Relaxed structures: R-3m RbDyO2(10-14) on I-42d CuGaSe2(101)

4 cells of RbDyO2(10-14) on 3 of CuGaSe2(101), with [1-210] along [11-1]; the film is strained by +0.5% and −2.1% in the plane and +0.5% along its normal. The learned potential PET-MAD placed the film on the substrate, for up to three pairs of terminations. DFT then relaxed up to 6 Å on each side of the interface, with the rest of the substrate held and the rest of the film rigid, and the same atoms of each slab alone.

The interface (30 Cu, 32 Dy, 30 Ga, 64 O, 32 Rb and 60 Se atoms), relaxed in r2SCAN+rVV10:
248
Lattice="-2.7971 6.1885 0 -13.9858 -6.1885 0 0 0 60.48" pbc="T T F"
Se -15.368 -0.883 7.717
Se -9.774 -0.883 7.717
Se -4.179 -0.883 7.717
Se -12.672 -3.274 8.728
Se -9.874 2.914 8.728
Se -4.28 2.914 8.728
Ga -14.379 0.838 8.905
Ga -8.784 0.838 8.905
Ga -3.19 0.838 8.905
Ga -11.201 -1.532 9.502
Ga -5.606 -1.532 9.502
Ga -2.809 4.657 9.502
Se -12.502 0.423 10.281
Se -6.907 0.423 10.281
Se -1.313 0.423 10.281
Cu -13.873 -3.852 10.721
Cu -11.076 2.336 10.721
Cu -5.482 2.336 10.721
Se -15.382 -2.083 11.418
Se -9.787 -2.083 11.418
Se -6.99 4.105 11.418
Cu -14.018 -0.21 12.034
Cu -8.424 -0.21 12.034
Cu -2.829 -0.21 12.034
Se -12.592 -4.522 12.652
Se -9.795 1.666 12.652
Se -4.201 1.666 12.652
Ga -11.189 -2.662 13.293
Ga -8.392 3.527 13.293
Ga -2.797 3.527 13.293
Se -12.609 -0.798 13.917
Se -7.015 -0.798 13.917
Se -4.217 5.39 13.917
Ga -13.986 -5.124 14.541
Ga -11.189 1.065 14.541
Ga -5.594 1.065 14.541
Se -9.79 -3.251 15.184
Se -6.993 2.938 15.184
Se -1.399 2.938 15.184
Cu -13.986 -1.397 15.788
Cu -8.392 -1.397 15.788
Cu -5.594 4.791 15.788
Se -15.363 0.466 16.412
Se -9.768 0.466 16.412
Se -4.174 0.466 16.412
Cu -11.189 -3.859 17.036
Cu -8.392 2.329 17.036
Cu -2.797 2.329 17.036
Se -12.587 -2.006 17.64
Se -6.993 -2.006 17.64
Se -4.196 4.183 17.64
Ga -11.189 -0.133 18.284
Ga -5.594 -0.133 18.284
Ga -2.797 6.055 18.284
Se -12.609 1.73 18.907
Se -7.014 1.73 18.907
Se -1.42 1.73 18.907
Ga -13.986 -2.595 19.531
Ga -8.392 -2.595 19.531
Ga -5.594 3.593 19.531
Se -15.384 -0.722 20.174
Se -9.79 -0.722 20.174
Se -4.196 -0.722 20.174
Cu -13.986 1.131 20.779
Cu -8.392 1.131 20.779
Cu -2.797 1.131 20.779
Se -12.566 -3.194 21.402
Se -9.768 2.994 21.402
Se -4.174 2.994 21.402
Cu -11.189 -1.331 22.026
Cu -5.594 -1.331 22.026
Cu -2.797 4.858 22.026
Se -12.587 0.523 22.631
Se -6.993 0.523 22.631
Se -1.399 0.523 22.631
Ga -13.986 -3.793 23.274
Ga -11.189 2.396 23.274
Ga -5.594 2.396 23.274
Se -15.406 -1.93 23.898
Se -9.812 -1.93 23.898
Se -7.014 4.259 23.898
Ga -13.986 -0.066 24.521
Ga -8.392 -0.066 24.521
Ga -2.797 -0.066 24.521
Se -12.587 -4.382 25.164
Se -9.79 1.806 25.164
Se -4.196 1.806 25.164
Cu -11.189 -2.529 25.769
Cu -8.392 3.66 25.769
Cu -2.797 3.66 25.769
Se -12.566 -0.665 26.393
Se -6.971 -0.665 26.393
Se -4.174 5.523 26.393
Cu -14.025 -4.961 27.014
Cu -11.155 1.161 27.024
Cu -5.566 1.172 27.03
Se -6.944 3.06 27.541
Se -9.762 -3.162 27.557
Se -1.445 3.061 27.663
Ga -8.424 -1.276 28.229
Ga -14.063 -1.236 28.221
Ga -5.533 4.877 28.309
Se -4.1 0.612 28.827
Se -12.626 -5.562 28.874
Se -9.787 0.612 28.905
Ga -11.085 -3.768 29.489
Ga -8.248 2.438 29.455
Ga -2.715 2.452 29.701
Se -12.566 -1.924 30.072
Se -6.921 -1.863 30.085
Cu -5.887 0.29 30.223
Cu -0.422 0.243 30.342
Se -4.247 4.304 30.291
Cu -11.524 0.272 30.462
Cu -8.441 -3.215 31.083
Se -7.029 1.935 31.362
Se -10.21 -4.464 31.622
Se -1.513 1.864 31.6
Cu -5.838 3.912 32.1
Cu -11.881 -1.554 32.205
Rb -14.803 -1.151 33.525
Rb -6.166 -0.966 33.586
O -5.985 4.541 33.869
Rb -13.134 -4.217 34.047
O -11.627 -1.631 33.983
O -4.609 1.419 34.328
Dy -2.593 0.532 34.371
Rb -7.595 2.041 34.415
Dy -9.583 -2.626 34.499
Dy -11.03 0.543 34.521
O -13.036 1.444 34.451
Dy -3.992 3.532 34.508
O -10.346 2.668 34.632
O -3.319 5.724 34.637
O -8.963 -0.44 34.676
O -1.933 2.69 34.686
O -2.52 0.506 36.608
O -9.535 -2.547 36.674
O -10.918 0.526 36.683
O -3.971 3.625 36.676
Rb -12.471 -1.962 36.791
Rb -6.814 4.275 36.833
Dy -8.808 -0.384 36.935
Rb -5.362 1.114 36.924
Dy -1.825 2.699 36.938
Dy -3.212 5.807 36.902
Rb -13.81 1.119 36.962
Dy -10.222 2.726 36.964
O -13.769 -4.414 37.183
O -15.171 -1.342 37.21
O -6.771 -1.333 37.206
O -8.181 1.785 37.196
O -8.784 -0.365 39.245
O -10.183 2.729 39.245
O -1.791 2.729 39.245
O -3.19 5.823 39.245
Dy -13.696 -4.389 39.499
Rb -10.198 -2.844 39.499
Dy -15.095 -1.295 39.499
Dy -6.703 -1.295 39.499
Rb -11.596 0.25 39.499
Rb -3.205 0.25 39.499
Dy -8.102 1.799 39.499
Rb -4.604 3.344 39.499
O -13.011 -2.226 39.752
O -14.41 0.868 39.752
O -6.018 0.868 39.752
O -7.417 3.962 39.752
O -13.628 -4.365 41.811
O -15.026 -1.271 41.811
O -6.635 -1.271 41.811
O -8.034 1.823 41.811
Dy -12.946 -2.201 42.066
Rb -9.447 -0.655 42.066
Dy -14.344 0.893 42.066
Dy -5.953 0.894 42.066
Rb -10.846 2.439 42.066
Rb -2.454 2.439 42.066
Dy -7.351 3.988 42.066
Rb -3.853 5.533 42.066
O -10.862 -3.132 42.319
O -12.261 -0.037 42.319
O -3.869 -0.037 42.319
O -5.268 3.057 42.319
O -12.877 -2.176 44.378
O -14.276 0.918 44.378
O -5.885 0.918 44.378
O -7.283 4.012 44.378
Rb -14.291 -4.655 44.633
Dy -10.797 -3.106 44.633
Rb -15.69 -1.561 44.633
Rb -7.298 -1.561 44.633
Dy -12.195 -0.012 44.633
Dy -3.804 -0.012 44.633
Rb -8.697 1.533 44.633
Dy -5.202 3.082 44.633
O -10.111 -0.943 44.886
O -11.51 2.151 44.886
O -3.119 2.151 44.886
O -4.517 5.245 44.886
O -10.728 -3.082 46.945
O -12.127 0.012 46.945
O -3.735 0.012 46.945
O -5.134 3.107 46.945
Rb -13.541 -2.467 47.2
Dy -10.046 -0.918 47.2
Rb -14.939 0.627 47.2
Rb -6.548 0.628 47.2
Dy -11.445 2.176 47.2
Dy -3.053 2.176 47.2
Rb -7.946 3.722 47.2
Dy -4.452 5.271 47.2
O -7.963 -1.849 47.453
O -9.361 1.246 47.453
O -0.97 1.246 47.453
O -2.368 4.34 47.453
O -9.98 -0.891 49.508
O -11.379 2.203 49.508
O -2.987 2.203 49.508
O -4.386 5.297 49.508
Rb -11.336 -3.34 49.795
Dy -7.939 -1.834 49.795
Rb -12.735 -0.245 49.795
Rb -4.343 -0.245 49.795
Dy -9.338 1.26 49.795
Dy -0.947 1.26 49.795
Rb -5.742 2.849 49.795
Dy -2.345 4.354 49.795
O -14.217 -2.745 50.004
O -15.616 0.349 50.004
O -7.224 0.349 50.004
O -8.623 3.443 50.004
O -7.799 -1.77 52.083
O -9.197 1.324 52.083
O -0.806 1.324 52.083
O -2.204 4.418 52.083
Dy -14.053 -2.673 52.188
Dy -15.451 0.421 52.188
Dy -7.06 0.421 52.188
Dy -8.458 3.516 52.188
O -12.072 -3.639 52.453
O -13.47 -0.544 52.453
O -5.079 -0.545 52.453
O -6.478 2.55 52.453
Rb -10.602 -1.141 52.746
Rb -12.001 1.953 52.746
Rb -3.609 1.953 52.746
Rb -5.008 5.048 52.746

The strained slab of R-3m RbDyO2(10-14) alone (32 Dy, 64 O and 32 Rb atoms), relaxed in r2SCAN+rVV10:
128
Lattice="-2.7971 6.1885 0 -13.9858 -6.1885 0 0 0 32" pbc="T T F"
Rb -13.181 -4.168 6.679
Rb -14.58 -1.074 6.68
Rb -6.189 -1.073 6.686
Rb -7.588 2.022 6.679
O -11.696 -1.668 6.925
O -13.094 1.426 6.925
O -4.702 1.426 6.925
O -6.101 4.521 6.926
Dy -9.713 -2.636 7.194
Dy -11.111 0.459 7.194
Dy -2.719 0.459 7.194
Dy -4.118 3.553 7.194
O -8.983 -0.446 7.287
O -10.382 2.648 7.287
O -1.99 2.648 7.287
O -3.389 5.742 7.287
O -9.556 -2.566 9.357
O -10.955 0.528 9.357
O -2.563 0.528 9.357
O -3.962 3.622 9.357
Rb -12.429 -1.967 9.588
Dy -8.835 -0.38 9.575
Rb -13.829 1.127 9.586
Rb -5.436 1.127 9.586
Dy -10.233 2.714 9.575
Dy -1.841 2.714 9.575
Rb -6.834 4.221 9.588
Dy -3.24 5.809 9.575
O -13.788 -4.419 9.835
O -15.187 -1.325 9.835
O -6.795 -1.325 9.835
O -8.194 1.77 9.835
O -8.809 -0.365 11.897
O -10.208 2.729 11.897
O -1.816 2.729 11.897
O -3.215 5.823 11.897
Dy -13.722 -4.39 12.152
Rb -10.223 -2.844 12.152
Dy -15.12 -1.295 12.152
Dy -6.729 -1.295 12.152
Rb -11.622 0.25 12.152
Rb -3.23 0.25 12.152
Dy -8.127 1.799 12.152
Rb -4.629 3.344 12.152
O -13.036 -2.226 12.405
O -14.435 0.868 12.405
O -6.043 0.868 12.405
O -7.442 3.962 12.405
O -13.653 -4.365 14.464
O -15.052 -1.271 14.464
O -6.66 -1.271 14.464
O -8.059 1.823 14.464
Dy -12.971 -2.201 14.719
Rb -9.473 -0.656 14.719
Dy -14.37 0.893 14.719
Dy -5.978 0.893 14.719
Rb -10.871 2.438 14.719
Rb -2.48 2.438 14.719
Dy -7.377 3.988 14.719
Rb -3.878 5.533 14.719
O -10.887 -3.132 14.972
O -12.286 -0.038 14.972
O -3.894 -0.038 14.972
O -5.293 3.057 14.972
O -12.903 -2.177 17.031
O -14.301 0.918 17.031
O -5.91 0.918 17.031
O -7.308 4.012 17.031
Rb -14.316 -4.656 17.286
Dy -10.822 -3.107 17.285
Rb -15.715 -1.561 17.286
Rb -7.323 -1.561 17.286
Dy -12.221 -0.012 17.285
Dy -3.829 -0.012 17.285
Rb -8.722 1.533 17.286
Dy -5.228 3.082 17.285
O -10.137 -0.943 17.539
O -11.535 2.151 17.539
O -3.144 2.151 17.539
O -4.542 5.245 17.539
O -10.754 -3.082 19.598
O -12.152 0.012 19.598
O -3.761 0.012 19.598
O -5.159 3.106 19.598
Rb -13.566 -2.467 19.853
Dy -10.072 -0.918 19.852
Rb -14.964 0.627 19.853
Rb -6.573 0.627 19.853
Dy -11.47 2.176 19.852
Dy -3.079 2.176 19.852
Rb -7.972 3.721 19.853
Dy -4.477 5.271 19.852
O -7.988 -1.849 20.105
O -9.386 1.245 20.105
O -0.995 1.245 20.105
O -2.393 4.34 20.105
O -10.005 -0.892 22.161
O -11.404 2.203 22.161
O -3.013 2.203 22.161
O -4.411 5.297 22.161
Rb -11.361 -3.34 22.448
Dy -7.965 -1.835 22.448
Rb -12.76 -0.246 22.448
Rb -4.368 -0.246 22.448
Dy -9.363 1.26 22.448
Dy -0.972 1.26 22.448
Rb -5.767 2.849 22.448
Dy -2.37 4.354 22.448
O -14.242 -2.745 22.656
O -15.641 0.349 22.656
O -7.25 0.349 22.656
O -8.648 3.443 22.656
O -7.824 -1.77 24.736
O -9.223 1.324 24.736
O -0.831 1.324 24.736
O -2.23 4.418 24.736
Dy -14.078 -2.673 24.841
Dy -15.477 0.421 24.841
Dy -7.085 0.421 24.841
Dy -8.484 3.515 24.841
O -12.097 -3.639 25.106
O -13.496 -0.545 25.106
O -5.104 -0.545 25.106
O -6.503 2.55 25.106
Rb -10.627 -1.141 25.399
Rb -12.026 1.953 25.399
Rb -3.635 1.953 25.399
Rb -5.033 5.047 25.399

The interface (30 Cu, 32 Dy, 30 Ga, 64 O, 32 Rb and 60 Se atoms), relaxed in r2SCAN+rVV10:
248
Lattice="-2.7971 6.1885 0 -13.9858 -6.1885 0 0 0 60.48" pbc="T T F"
Se -12.968 1.667 7.576
Se -7.374 1.667 7.576
Se -1.78 1.667 7.576
Cu -14.066 -5.806 8.267
Cu -11.269 0.382 8.267
Cu -5.675 0.382 8.267
Cu -14.308 -3.24 8.862
Cu -8.714 -3.24 8.862
Cu -5.917 2.949 8.862
Se -15.28 -0.962 9.159
Se -9.686 -0.962 9.159
Se -4.092 -0.962 9.159
Ga -13.901 1.01 9.668
Ga -8.307 1.01 9.668
Ga -2.712 1.01 9.668
Se -12.566 -3.348 10.413
Se -9.768 2.841 10.413
Se -4.174 2.84 10.413
Ga -11.184 -1.436 11.009
Ga -5.59 -1.436 11.009
Ga -2.793 4.752 11.009
Se -12.591 0.419 11.648
Se -6.996 0.419 11.648
Se -1.402 0.419 11.648
Cu -13.991 -3.923 12.251
Cu -11.194 2.265 12.251
Cu -5.6 2.265 12.251
Se -15.363 -2.063 12.875
Se -9.768 -2.063 12.875
Se -6.971 4.126 12.875
Cu -13.986 -0.2 13.499
Cu -8.392 -0.199 13.499
Cu -2.797 -0.199 13.499
Se -12.587 -4.535 14.103
Se -9.79 1.654 14.103
Se -4.196 1.654 14.103
Ga -11.189 -2.662 14.746
Ga -8.392 3.527 14.746
Ga -2.797 3.527 14.746
Se -12.609 -0.798 15.37
Se -7.015 -0.798 15.37
Se -4.217 5.39 15.37
Ga -13.986 -5.124 15.994
Ga -11.189 1.065 15.994
Ga -5.594 1.065 15.994
Se -9.79 -3.251 16.637
Se -6.993 2.938 16.637
Se -1.399 2.938 16.637
Cu -13.986 -1.397 17.241
Cu -8.392 -1.397 17.241
Cu -5.594 4.791 17.241
Se -15.363 0.466 17.865
Se -9.768 0.466 17.865
Se -4.174 0.466 17.865
Cu -11.189 -3.859 18.489
Cu -8.392 2.329 18.489
Cu -2.797 2.329 18.489
Se -12.587 -2.006 19.093
Se -6.993 -2.006 19.093
Se -4.196 4.183 19.093
Ga -11.189 -0.133 19.736
Ga -5.594 -0.133 19.736
Ga -2.797 6.055 19.736
Se -12.609 1.73 20.36
Se -7.014 1.73 20.36
Se -1.42 1.73 20.36
Ga -13.986 -2.595 20.984
Ga -8.392 -2.595 20.984
Ga -5.594 3.593 20.984
Se -15.384 -0.722 21.627
Se -9.79 -0.722 21.627
Se -4.196 -0.722 21.627
Cu -13.986 1.131 22.232
Cu -8.392 1.131 22.232
Cu -2.797 1.131 22.232
Se -12.566 -3.194 22.855
Se -9.768 2.994 22.855
Se -4.174 2.994 22.855
Cu -11.189 -1.331 23.479
Cu -5.594 -1.331 23.479
Cu -2.797 4.858 23.479
Se -12.587 0.523 24.084
Se -6.993 0.523 24.084
Se -1.399 0.523 24.084
Ga -13.986 -3.793 24.727
Ga -11.189 2.396 24.727
Ga -5.594 2.396 24.727
Se -15.406 -1.93 25.351
Se -9.812 -1.93 25.351
Se -7.014 4.259 25.351
Ga -13.986 -0.066 25.974
Ga -8.392 -0.066 25.974
Ga -2.797 -0.066 25.974
Se -12.587 -4.388 26.628
Se -9.804 1.788 26.632
Se -4.189 1.796 26.618
Cu -8.413 3.658 27.222
Cu -2.811 3.67 27.246
Cu -11.174 -2.535 27.263
Se -6.978 -0.652 27.832
Se -12.572 -0.664 27.861
Se -4.194 5.541 27.854
Cu -13.897 -5.059 28.545
Cu -11.082 1.11 28.578
Cu -5.46 1.103 28.554
Se -6.862 3.026 28.928
Se -15.315 -3.15 29.011
Se -9.716 -3.185 29.056
Ga -8.371 -1.245 29.744
Ga -13.986 -1.189 29.777
Ga -2.825 -1.184 29.757
Ga -8.716 2.572 30.288
Ga -3.239 2.615 30.331
Ga -11.654 -3.549 30.408
Se -15.494 0.521 30.519
Se -9.831 0.516 30.549
Se -4.301 0.534 30.572
Se -6.768 -1.784 31.413
Se -4.296 4.271 31.584
Se -12.773 -1.95 31.677
Rb -15.035 -3.765 34.014
Rb -16.403 -0.633 34.175
Rb -8.091 -0.625 34.238
Rb -9.465 2.431 34.218
O -12.131 -4.326 34.332
O -6.541 1.837 34.341
O -5.133 -1.268 34.351
O -13.561 -1.24 34.376
Dy -11.549 -2.209 34.645
Dy -12.95 0.893 34.631
Dy -4.559 0.862 34.592
Dy -5.94 3.96 34.57
O -2.429 -0.03 34.712
O -3.81 3.043 34.725
O -9.448 -3.118 34.754
O -10.852 -0.028 34.76
O -11.418 -2.154 36.811
O -12.822 0.946 36.797
O -4.418 0.93 36.771
O -5.806 4.029 36.761
Rb -12.899 -4.649 37.01
Dy -9.298 -3.061 37.031
Rb -14.294 -1.564 37.023
Rb -5.871 -1.553 37.008
Dy -10.702 0.033 37.031
Dy -2.3 0.024 36.996
Rb -7.27 1.551 37.012
Dy -3.696 3.117 36.997
O -8.655 -0.909 37.275
O -10.053 2.182 37.276
O -1.654 2.175 37.277
O -3.053 5.272 37.271
O -9.263 -3.05 39.331
O -10.662 0.044 39.331
O -2.27 0.044 39.331
O -3.669 3.139 39.331
Rb -12.075 -2.435 39.586
Dy -8.581 -0.885 39.585
Rb -13.474 0.66 39.586
Rb -5.082 0.66 39.586
Dy -9.979 2.209 39.585
Dy -1.588 2.209 39.585
Rb -6.481 3.754 39.586
Dy -2.986 5.303 39.585
O -13.49 -4.911 39.838
O -14.889 -1.817 39.838
O -6.497 -1.816 39.838
O -7.896 1.278 39.838
O -8.512 -0.861 41.898
O -9.911 2.233 41.898
O -1.52 2.233 41.898
O -2.918 5.327 41.898
Dy -13.425 -4.885 42.152
Rb -9.926 -3.34 42.153
Dy -14.823 -1.791 42.152
Dy -6.432 -1.791 42.152
Rb -11.325 -0.246 42.153
Rb -2.933 -0.246 42.153
Dy -7.83 1.303 42.152
Rb -4.332 2.848 42.153
O -12.739 -2.722 42.405
O -14.138 0.372 42.405
O -5.747 0.372 42.405
O -7.145 3.466 42.405
O -13.356 -4.861 44.465
O -14.755 -1.767 44.465
O -6.363 -1.767 44.465
O -7.762 1.327 44.465
Dy -12.674 -2.697 44.719
Rb -9.176 -1.152 44.719
Dy -14.073 0.397 44.719
Dy -5.681 0.398 44.719
Rb -10.574 1.943 44.719
Rb -2.183 1.943 44.719
Dy -7.08 3.492 44.719
Rb -3.582 5.037 44.719
O -10.59 -3.628 44.972
O -11.989 -0.533 44.972
O -3.598 -0.533 44.972
O -4.996 2.561 44.972
O -12.606 -2.672 47.032
O -14.004 0.422 47.032
O -5.613 0.422 47.032
O -7.011 3.516 47.032
Rb -14.02 -5.151 47.286
Dy -10.525 -3.602 47.286
Rb -15.418 -2.057 47.286
Rb -7.027 -2.057 47.286
Dy -11.924 -0.508 47.286
Dy -3.532 -0.508 47.286
Rb -8.425 1.037 47.286
Dy -4.931 2.586 47.286
O -9.84 -1.439 47.539
O -11.239 1.655 47.539
O -2.847 1.655 47.539
O -4.246 4.749 47.539
O -10.459 -3.576 49.595
O -11.858 -0.482 49.595
O -3.466 -0.482 49.595
O -4.865 2.613 49.595
Rb -13.214 -2.93 49.881
Dy -9.817 -1.425 49.881
Rb -14.612 0.164 49.881
Rb -6.221 0.164 49.881
Dy -11.215 1.67 49.881
Dy -2.824 1.669 49.881
Rb -7.619 3.259 49.881
Dy -4.223 4.764 49.881
O -7.703 -2.336 50.09
O -9.102 0.759 50.09
O -0.71 0.759 50.09
O -2.109 3.853 50.09
O -9.676 -1.36 52.169
O -11.075 1.734 52.169
O -2.683 1.734 52.169
O -4.082 4.828 52.169
Dy -7.539 -2.263 52.275
Dy -8.937 0.831 52.275
Dy -0.546 0.831 52.275
Dy -1.944 3.925 52.275
O -13.949 -3.229 52.54
O -15.348 -0.135 52.54
O -6.957 -0.135 52.54
O -8.355 2.959 52.54
Rb -11.081 -3.826 52.832
Rb -12.48 -0.731 52.832
Rb -4.088 -0.731 52.832
Rb -5.487 2.363 52.832
